Relaxed point defects in CdZn3Se4 (P-43m)

Each is one defect in a periodic cell, named by the atoms that it adds and removes. Nearby atoms may have rearranged, and its site needn't be the most stable one. Unless it was free, the lattice is the bulk crystal's, which may come from another functional.

One interstitial S atom (Cd6SSe24Zn18, charge -2), relaxed in r2SCAN:
49
Lattice="-5.783 -5.783 5.783 -5.783 5.783 5.783 -5.783 0 -11.566" pbc="T T T"
Se -7.378 1.475 -7.321
Se -9.999 -1.588 -7.241
Cd -5.741 0.033 -5.863
Cd -11.521 -0.095 -5.752
Zn -8.69 2.797 -5.772
Zn -8.562 -2.998 -5.604
Se -10.125 1.524 -4.276
Se -10.39 -4.192 -4.223
Se -7.337 -1.18 -4.233
Zn -11.578 2.977 -2.967
Zn -2.917 -0.045 -2.878
Zn -5.798 2.795 -2.879
Zn -11.733 -2.812 -2.832
Zn -8.733 0.137 -2.819
Se -13.051 1.534 -1.767
Se -4.328 -1.577 -1.574
Se -9.991 4.321 -1.576
Se -15.807 -1.486 -1.5
Se -10.067 -1.509 -1.497
Se -7.275 1.524 -1.419
Se -7.363 -4.183 -1.197
Cd -5.776 -0.078 -0.011
Cd -11.547 0.006 0.001
Zn -8.609 2.976 0.019
Zn -8.73 -2.811 0.173
Se -1.571 -1.466 1.445
S -13.004 1.406 1.436
Se -13.061 -1.784 1.493
Se -9.781 1.528 1.519
Se -4.315 1.498 1.513
Se -10.06 -4.31 1.557
Se -7.252 -1.485 1.62
Se -7.231 4.295 1.579
Zn -14.378 0.161 2.799
Zn -11.736 2.787 2.769
Zn -5.765 -2.901 2.946
Zn -2.949 -0.044 2.882
Zn -8.566 0.067 2.957
Zn -5.762 2.894 2.953
Se -7.36 -4.26 4.245
Se -10.072 -1.487 4.24
Se -7.225 1.531 4.388
Cd -5.831 -5.763 5.728
Zn -8.746 -2.897 5.758
Cd -11.562 -0.001 5.796
Zn -8.722 2.914 5.767
Se -7.4 -1.503 7.249
Se -10.092 1.546 7.28
Zn -8.691 0.053 8.603

One interstitial S atom (Cd6SSe24Zn18), relaxed in r2SCAN:
49
Lattice="-5.783 -5.783 5.783 -5.783 5.783 5.783 -5.783 0 -11.566" pbc="T T T"
Se -7.273 -1.458 -10.065
Se -7.268 1.556 -7.316
Zn -8.726 -2.645 -5.872
Cd -5.834 0.02 -5.751
Zn -8.659 2.912 -5.79
S -10.693 -3.382 -4.713
Se -10.045 1.547 -4.284
Se -7.343 -1.483 -4.222
Zn -5.813 -2.869 -2.862
Zn -8.709 0.043 -2.857
Zn -2.878 0.018 -2.901
Zn -11.538 2.928 -2.926
Zn -11.677 -2.646 -2.781
Zn -5.716 2.828 -2.823
Se -4.271 -1.483 -1.526
Se -7.311 1.527 -1.474
Se -13.089 1.651 -1.537
Se -7.285 -4.215 -1.403
Se -10.082 -1.418 -1.428
Se -10.091 4.2 -1.371
Cd -5.79 -0.009 -0.009
Cd -11.692 0.082 0.042
Zn -8.725 -2.846 0.054
Zn -8.687 2.84 0.095
Se -15.09 0.623 1.2
Se -4.267 1.573 1.41
Se -10.055 -4.288 1.519
Se -7.336 -1.455 1.521
Se -7.297 4.28 1.514
Se -12.992 -1.621 1.571
Se -10.114 1.514 1.568
Zn -2.862 0.139 2.775
Zn -5.783 2.87 2.836
Zn -5.806 -2.808 2.883
Zn -8.7 0.039 2.917
Zn -14.289 -0.204 3.266
Se -4.279 -1.311 4.109
Se -7.301 -4.232 4.229
Se -4.248 4.221 4.169
Se -10.052 -1.48 4.283
Se -7.311 1.562 4.259
Cd -5.821 5.697 5.651
Zn -8.627 -2.819 5.765
Cd -11.531 0.016 5.837
Cd -5.786 0.048 5.761
Zn -8.663 2.95 5.777
Se -7.396 -1.327 7.301
Se -10.077 1.617 7.294
Zn -8.736 0.145 8.712

One interstitial S atom (Cd6SSe24Zn18, charge +2), relaxed in r2SCAN:
49
Lattice="-5.783 -5.783 5.783 -5.783 5.783 5.783 -5.783 0 -11.566" pbc="T T T"
Se -7.275 -1.491 -10.041
Se -7.248 1.522 -7.402
Zn -8.489 -2.653 -5.939
Cd -5.66 0.138 -5.874
Zn -8.684 2.803 -5.913
Se -10.075 -3.854 -4.321
Se -7.23 -1.35 -4.334
Se -10.04 1.525 -4.315
Zn -5.615 -2.641 -3.066
Zn -11.677 2.743 -2.967
Zn -8.666 0.068 -2.897
Zn -5.671 2.784 -2.89
Zn -8.682 4.653 -2.886
Zn -11.729 -2.599 -2.837
Zn -2.773 0.046 -2.841
S -9.141 -4.684 -2.441
Se -7.252 -3.852 -1.497
Se -15.838 -1.473 -1.5
Se -10.082 -1.37 -1.494
Se -4.224 -1.419 -1.502
Se -13.198 1.483 -1.547
Se -7.253 1.518 -1.513
Se -10.238 3.898 -1.319
Cd -17.321 -0.003 0.039
Cd -5.744 0.051 0.032
Cd -11.598 0.16 0.002
Zn -8.586 2.753 0.124
Zn -8.744 -2.604 0.151
Se -12.902 -1.727 1.332
Se -9.911 -4.267 1.501
Se -4.265 1.584 1.523
Se -7.288 4.306 1.495
Se -7.266 -1.381 1.594
Se -10.052 1.489 1.597
Zn -2.896 0.041 2.825
Zn -5.793 -2.839 2.897
Zn -5.781 2.944 2.891
Zn -8.665 0.036 3.004
Se -4.267 -1.443 4.23
Se -7.227 -4.202 4.349
Se -10.082 -1.504 4.263
Se -7.296 1.596 4.275
Cd -11.611 -0.002 5.723
Cd -5.79 0.053 5.733
Zn -8.695 -2.844 5.798
Zn -8.658 2.95 5.773
Se -7.384 -1.361 7.248
Se -10.156 1.601 7.201
Zn -8.84 0.063 8.6

One interstitial S atom (Cd6SSe24Zn18, charge -1, atomic moments summing to 0.7 μB), relaxed in r2SCAN:
49
Lattice="-5.783 -5.783 5.783 -5.783 5.783 5.783 -5.783 0 -11.566" pbc="T T T"
Se -7.293 1.569 -7.321
Cd -11.578 -0.079 -5.769
Cd -5.841 0.01 -5.797
Zn -8.665 2.946 -5.784
Cd -11.479 -5.581 -5.693
Zn -8.771 -2.814 -5.721
S -10.948 -3.133 -4.82
Se -10.042 1.513 -4.317
Se -7.338 -1.472 -4.226
Zn -11.533 2.932 -3.007
Zn -5.827 -2.867 -2.862
Zn -8.722 0.03 -2.85
Zn -2.826 -0.028 -2.892
Zn -11.744 -2.601 -2.799
Zn -5.624 2.705 -2.791
Se -13.056 1.69 -1.613
Se -4.262 -1.496 -1.524
Se -7.289 -4.24 -1.42
Se -10.117 -1.416 -1.42
Se -7.303 1.484 -1.45
Se -10.07 4.217 -1.445
Zn -8.732 -2.856 0.028
Cd -5.764 -0.028 0.027
Cd -11.8 0.071 0.048
Zn -8.704 2.846 0.062
Se -14.779 0.636 1.061
Se -1.457 -1.413 1.437
Se -4.258 1.578 1.43
Se -9.998 -4.369 1.493
Se -7.362 -1.453 1.516
Se -10.141 1.515 1.542
Se -7.275 4.238 1.505
Se -12.87 -1.785 1.607
Zn -2.86 0.105 2.777
Zn -5.825 -2.77 2.909
Zn -8.72 0.049 2.91
Zn -5.762 2.872 2.889
Zn -14.227 -0.252 3.145
Se -4.226 -1.347 4.119
Se -7.315 -4.234 4.222
Se -10.05 -1.493 4.287
Se -7.293 1.514 4.274
Se -4.34 4.281 4.265
Zn -8.607 -2.799 5.786
Cd -11.529 0.015 5.839
Zn -8.635 2.936 5.764
Se -10.125 1.67 7.279
Se -7.561 -1.228 7.361
Zn -8.854 0.214 8.776

One interstitial S atom (Cd6SSe24Zn18, charge +1, atomic moments summing to 0.7 μB), relaxed in r2SCAN:
49
Lattice="-5.783 -5.783 5.783 -5.783 5.783 5.783 -5.783 0 -11.566" pbc="T T T"
Se -7.287 -1.447 -10.041
Se -7.271 1.556 -7.307
Zn -8.65 -2.569 -5.997
Zn -8.653 2.913 -5.778
Cd -5.824 0.041 -5.731
S -10.557 -3.484 -4.704
Se -10.042 1.564 -4.273
Se -7.349 -1.487 -4.242
Zn -5.804 -2.876 -2.881
Zn -2.905 0.007 -2.892
Zn -8.692 0.057 -2.871
Zn -11.54 2.934 -2.911
Zn -11.682 -2.679 -2.788
Zn -5.695 2.82 -2.795
Se -7.315 -4.232 -1.459
Se -4.29 -1.481 -1.514
Se -10.064 -1.442 -1.474
Se -7.312 1.533 -1.474
Se -13.085 1.625 -1.52
Se -10.11 4.184 -1.341
Zn -8.712 -2.85 0.037
Cd -5.789 0.014 0.003
Cd -11.62 0.062 0.025
Zn -8.669 2.843 0.109
Se -15.117 0.494 1.185
Se -4.283 1.6 1.439
Se -10.045 -4.269 1.522
Se -7.337 -1.451 1.512
Se -7.293 4.299 1.529
Se -12.965 -1.61 1.571
Se -10.095 1.513 1.568
Zn -2.878 0.161 2.785
Zn -5.8 -2.804 2.852
Zn -8.696 0.034 2.922
Zn -5.803 2.885 2.866
Zn -14.276 -0.291 3.302
Se -4.31 -1.291 4.113
Se -7.342 -4.173 4.217
Se -10.063 -1.459 4.294
Se -7.326 1.574 4.273
Cd -5.957 5.707 5.581
Zn -8.672 -2.792 5.788
Cd -11.552 0.038 5.83
Cd -5.799 0.086 5.777
Zn -8.683 2.956 5.786
Se -7.363 -1.358 7.304
Se -10.071 1.603 7.3
Zn -8.717 0.129 8.697
Se -10.037 -1.521 9.996
